Relaxed crystal structures

N3SO2F (Cc), relaxed in r2SCAN+D4:
{"group": "Cc", "cell": {"a": 6.921, "b": 13.37, "c": 4.947, "beta": 121.04}, "sites": [["N", "4a", 0, 0.0909, 0], ["N", "4a", 0.1588, 0.1298, 0.0524], ["N", "4a", 0.328, 0.1819, 0.1257], ["S", "4a", 0.4813, 0.1449, 0.975], ["O", "4a", 0.0846, 0.268, 0.4446], ["O", "4a", 0.3684, 0.0736, 0.73], ["F", "4a", 0.1713, 0.4126, 0.7656]]}

NSO3F3 (R3), relaxed in r2SCAN+D4:
{"group": "R3", "cell": {"a": 5.299, "c": 13.84}, "sites": [["S", "3a", 0, 0, 0], ["N", "3a", 0, 0, 0.5888], ["O", "9b", 0.4477, 0.3652, -0.078], ["F", "9b", -0.2734, -0.2101, 0.0603]]}

NSO3F3 (P1), relaxed in r2SCAN+D4:
{"group": "P1", "cell": {"a": 5.369, "b": 5.286, "c": 6.33, "alpha": 120.06, "beta": 98.99, "gamma": 121.12}, "sites": [["S", "1a", 0, 0, 0], ["F", "1a", -0.1463, -0.0284, 0.1884], ["F", "1a", 0.3316, 0.1167, 0.1878], ["F", "1a", 0.1942, 0.4514, 0.1749], ["O", "1a", 0.2848, 0.121, -0.2522], ["O", "1a", -0.5173, -0.1367, -0.2228], ["O", "1a", -0.2366, -0.6729, -0.2357], ["N", "1a", 0.511, 0.1051, -0.2358]]}

SF4 (I-43m), relaxed in r2SCAN+D4:
{"group": "I-43m", "cell": {"a": 8.462}, "sites": [["S", "8c", 0.1364, 0.1364, 0.1364], ["F", "8c", -0.1389, -0.1389, -0.1389], ["F", "24g", 0.1282, 0.1282, 0.3203]]}

S3O4F6 (Cm), relaxed in r2SCAN+D4:
{"group": "Cm", "cell": {"a": 8.822, "b": 5.823, "c": 7.594, "beta": 108.77}, "sites": [["S", "2a", 0, 0, 0], ["S", "2a", -0.0915, 0.5, 0.2275], ["S", "2a", -0.2082, 0.5, -0.2243], ["O", "4b", -0.1, 0.2073, 0.0002], ["O", "2a", 0.1371, 0, 0.1734], ["O", "2a", 0.0436, 0, -0.171], ["F", "2a", 0.0956, 0.5, 0.2826], ["F", "2a", -0.0467, 0.5, -0.2676], ["F", "4b", -0.0945, 0.3032, 0.3651], ["F", "4b", -0.2838, 0.3042, -0.3649]]}

S3O3F8 (P1), relaxed in r2SCAN+D4:
{"group": "P1", "cell": {"a": 6.093, "b": 4.773, "c": 7.55, "alpha": 103.22, "beta": 67.95, "gamma": 88.67}, "sites": [["S", "1a", -0.108, 0.017, 0.243], ["S", "1a", 0.1375, -0.1403, -0.2365], ["S", "1a", 0.5202, 0.2567, 0.0287], ["O", "1a", 0.2783, 0.208, 0.0519], ["O", "1a", 0.5678, 0.2606, 0.2043], ["O", "1a", 0.7021, 0.1013, -0.1571], ["F", "1a", 0.0285, -0.3552, -0.0549], ["F", "1a", 0.5252, 0.5852, 0.0199], ["F", "1a", -0.1891, 0.2647, 0.4348], ["F", "1a", 0.2455, 0.0211, -0.4141], ["F", "1a", -0.304, -0.173, 0.3182], ["F", "1a", 0.0438, -0.3642, -0.3667], ["F", "1a", 0.0754, -0.1465, 0.2912], ["F", "1a", 0.3868, -0.3103, -0.2998]]}

NSOF5 (P-1), relaxed in r2SCAN+D4:
{"group": "P-1", "cell": {"a": 4.472, "b": 7.125, "c": 7.418, "alpha": 102.23, "beta": 99.08, "gamma": 84.88}, "sites": [["F", "2i", 0.2397, 0.0721, 0.2432], ["N", "2i", 0.0284, 0.2884, -0.1203], ["O", "2i", 0.1618, 0.2668, -0.2376], ["S", "2i", 0.4812, 0.2531, 0.3197], ["F", "2i", 0.2401, 0.5959, 0.6155], ["F", "2i", 0.269, 0.5588, 0.156], ["F", "2i", -0.314, 0.1132, 0.4313], ["F", "2i", 0.5973, 0.1918, 0.127]]}

NSOF5 (Pm), relaxed in r2SCAN+D4:
{"group": "Pm", "cell": {"a": 4.675, "b": 5.129, "c": 4.712, "beta": 97.27}, "sites": [["N", "1a", 0, 0, 0], ["S", "1b", 0.3336, 0.5, 0.5334], ["O", "1a", 0.7622, 0, 0.9877], ["F", "1a", 0.0933, 0, 0.6681], ["F", "1b", 0.1052, 0.5, 0.2236], ["F", "1b", 0.5941, 0.5, 0.8152], ["F", "2c", 0.4961, 0.2701, 0.4087]]}

S3O4F6 (C2), relaxed in r2SCAN+D4:
{"group": "C2", "cell": {"a": 8.807, "b": 4.899, "c": 8.471, "beta": 81.42}, "sites": [["S", "2a", 0, 0, 0], ["S", "4c", 0.1692, 0.3632, 0.2349], ["O", "4c", 0.1315, 0.1832, 0.0275], ["O", "4c", -0.0512, -0.162, 0.1427], ["F", "4c", 0.2091, 0.0736, 0.2889], ["F", "4c", 0.2056, 0.4941, 0.3992], ["F", "4c", -0.0056, 0.3437, 0.3008]]}

S2O3F4 (P1), relaxed in r2SCAN+D3:
{"group": "P1", "cell": {"a": 5.242, "b": 4.767, "c": 5.825, "alpha": 89.77, "beta": 84.7, "gamma": 58.26}, "sites": [["S", "1a", 0, 0, 0], ["S", "1a", 0.3765, 0.1694, 0.3623], ["O", "1a", 0.2317, 0.0759, 0.0317], ["O", "1a", -0.0848, -0.1164, 0.2076], ["O", "1a", 0.0431, -0.1712, -0.2133], ["F", "1a", -0.2914, 0.3569, -0.0175], ["F", "1a", 0.4784, -0.1923, 0.4011], ["F", "1a", 0.4958, 0.217, 0.5829], ["F", "1a", 0.0496, 0.3202, 0.4744]]}

NSO3F3 (P1), relaxed in r2SCAN+D3:
{"group": "P1", "cell": {"a": 5.239, "b": 4.585, "c": 5.474, "alpha": 101.2, "beta": 80.8, "gamma": 58.66}, "sites": [["N", "1a", 0.102, -0.107, 0.028], ["S", "1a", 0.4295, 0.0982, 0.3432], ["O", "1a", 0.3339, -0.0661, 0.0168], ["O", "1a", 0.0407, -0.2252, 0.1979], ["O", "1a", -0.0393, -0.0255, -0.1295], ["F", "1a", 0.5372, -0.2704, 0.3804], ["F", "1a", 0.4935, 0.2306, 0.6032], ["F", "1a", 0.0744, 0.3075, 0.4903]]}

S2O3F4 (P1), relaxed in r2SCAN+D4:
{"group": "P1", "cell": {"a": 5.243, "b": 4.766, "c": 5.83, "alpha": 89.81, "beta": 84.82, "gamma": 58.28}, "sites": [["S", "1a", 0, 0, 0], ["S", "1a", 0.3754, 0.1693, 0.3614], ["O", "1a", 0.2311, 0.0769, 0.0328], ["O", "1a", -0.0844, -0.1174, 0.2066], ["O", "1a", 0.0441, -0.1706, -0.2136], ["F", "1a", -0.2914, 0.3566, -0.0177], ["F", "1a", 0.4778, -0.1926, 0.4002], ["F", "1a", 0.4948, 0.2163, 0.5824], ["F", "1a", 0.0488, 0.32, 0.4731]]}

S3O3F10 (P1), relaxed in r2SCAN+D4:
{"group": "P1", "cell": {"a": 5.802, "b": 4.868, "c": 10.085, "alpha": 93.95, "beta": 106.81, "gamma": 52.84}, "sites": [["S", "1a", 0, 0, 0], ["S", "1a", 0.4633, 0.1551, 0.1902], ["S", "1a", 0.3271, -0.0327, 0.6044], ["O", "1a", 0.2033, 0.0965, 0.0138], ["O", "1a", 0.0572, -0.1734, 0.1304], ["O", "1a", -0.0412, -0.1393, -0.1247], ["F", "1a", -0.3162, 0.3682, -0.0145], ["F", "1a", 0.6574, -0.2421, 0.2323], ["F", "1a", 0.6595, 0.1978, 0.3222], ["F", "1a", 0.2241, 0.2589, 0.2608], ["F", "1a", 1.0417, -0.6756, 0.5097], ["F", "1a", 0.3491, -0.2223, 0.4689], ["F", "1a", 0.5421, -0.9594, 0.5793], ["F", "1a", 0.1095, -0.1046, 0.6254], ["F", "1a", 0.6105, -0.3883, 0.6959], ["F", "1a", 0.3021, 0.1585, 0.7365]]}

S3O5F6 (P1), relaxed in r2SCAN+D4:
{"group": "P1", "cell": {"a": 5.1, "b": 4.537, "c": 10.186, "alpha": 103.23, "beta": 105.35, "gamma": 61.09}, "sites": [["S", "1a", 0, 0, 0], ["S", "1a", 0.5021, 0.2068, 0.2162], ["S", "1a", 0.3157, 0.2316, 0.6023], ["O", "1a", 0.2514, 0.0929, 0.025], ["O", "1a", -0.0182, -0.0978, 0.1225], ["O", "1a", -0.0251, -0.2031, -0.1264], ["O", "1a", 0.0681, 0.5503, 0.5775], ["O", "1a", 0.3927, -0.0523, 0.5012], ["F", "1a", -0.2906, 0.3555, -0.0147], ["F", "1a", 0.6055, -0.1623, 0.2366], ["F", "1a", 0.7045, 0.2681, 0.3556], ["F", "1a", 0.2121, 0.3674, 0.2803], ["F", "1a", 0.296, 0.1235, 0.73], ["F", "1a", 0.6022, 0.2843, 0.6654]]}

(SO2)(SF3)(SO3F) (P1), relaxed in r2SCAN+D4:
{"group": "P1", "cell": {"a": 6.988, "b": 5.56, "c": 7.233, "alpha": 104.27, "beta": 109.1, "gamma": 42.79}, "sites": [["S", "1a", 0, 0, 0], ["S", "1a", 0.6221, 0.3005, 0.3124], ["S", "1a", 0.2519, 0.1931, 0.6958], ["O", "1a", 0.2163, -0.0942, 0.1772], ["O", "1a", -0.2152, 0.0298, 0.028], ["O", "1a", 0.101, -0.1815, -0.1763], ["O", "1a", -0.0215, 0.329, 0.5771], ["O", "1a", 0.4537, 0.0795, 0.5949], ["F", "1a", -0.1776, 0.3967, -0.0317], ["F", "1a", 0.8647, -0.0773, 0.3957], ["F", "1a", 0.4873, 0.4817, 0.4952], ["F", "1a", 0.4102, 0.2723, 0.1998]]}

S3O4F6 (P1), relaxed in r2SCAN+D4:
{"group": "P1", "cell": {"a": 5.219, "b": 4.788, "c": 9.186, "alpha": 98.56, "beta": 101.78, "gamma": 57.76}, "sites": [["S", "1a", 0, 0, 0], ["S", "1a", 0.4882, 0.1703, 0.2325], ["S", "1a", 0.3283, 0.0008, 0.6677], ["O", "1a", 0.2347, 0.0902, 0.0232], ["O", "1a", -0.0146, -0.1162, 0.1341], ["O", "1a", -0.0102, -0.1811, -0.1362], ["O", "1a", 0.3431, -0.1573, 0.5223], ["F", "1a", -0.308, 0.3497, -0.0163], ["F", "1a", 0.6037, -0.1924, 0.2556], ["F", "1a", 0.6836, 0.208, 0.3779], ["F", "1a", 0.1957, 0.3239, 0.3049], ["F", "1a", -0.0253, 0.281, 0.6678], ["F", "1a", 0.4225, 0.2655, 0.6592]]}

S3O4F6 (P1), relaxed in r2SCAN:
{"group": "P1", "cell": {"a": 5.301, "b": 4.945, "c": 9.303, "alpha": 98.54, "beta": 102.11, "gamma": 57.29}, "sites": [["S", "1a", 0, 0, 0], ["S", "1a", 0.4751, 0.1787, 0.2254], ["S", "1a", 0.3152, 0.0159, 0.6641], ["O", "1a", 0.2368, 0.0797, 0.023], ["O", "1a", -0.0139, -0.1145, 0.1316], ["O", "1a", -0.0154, -0.1689, -0.136], ["O", "1a", 0.3237, -0.1377, 0.5209], ["F", "1a", -0.3018, 0.3453, -0.0142], ["F", "1a", 0.6005, -0.1717, 0.2578], ["F", "1a", 0.6584, 0.2362, 0.3682], ["F", "1a", 0.183, 0.3307, 0.2938], ["F", "1a", -0.034, 0.2914, 0.6666], ["F", "1a", 0.4081, 0.2703, 0.653]]}
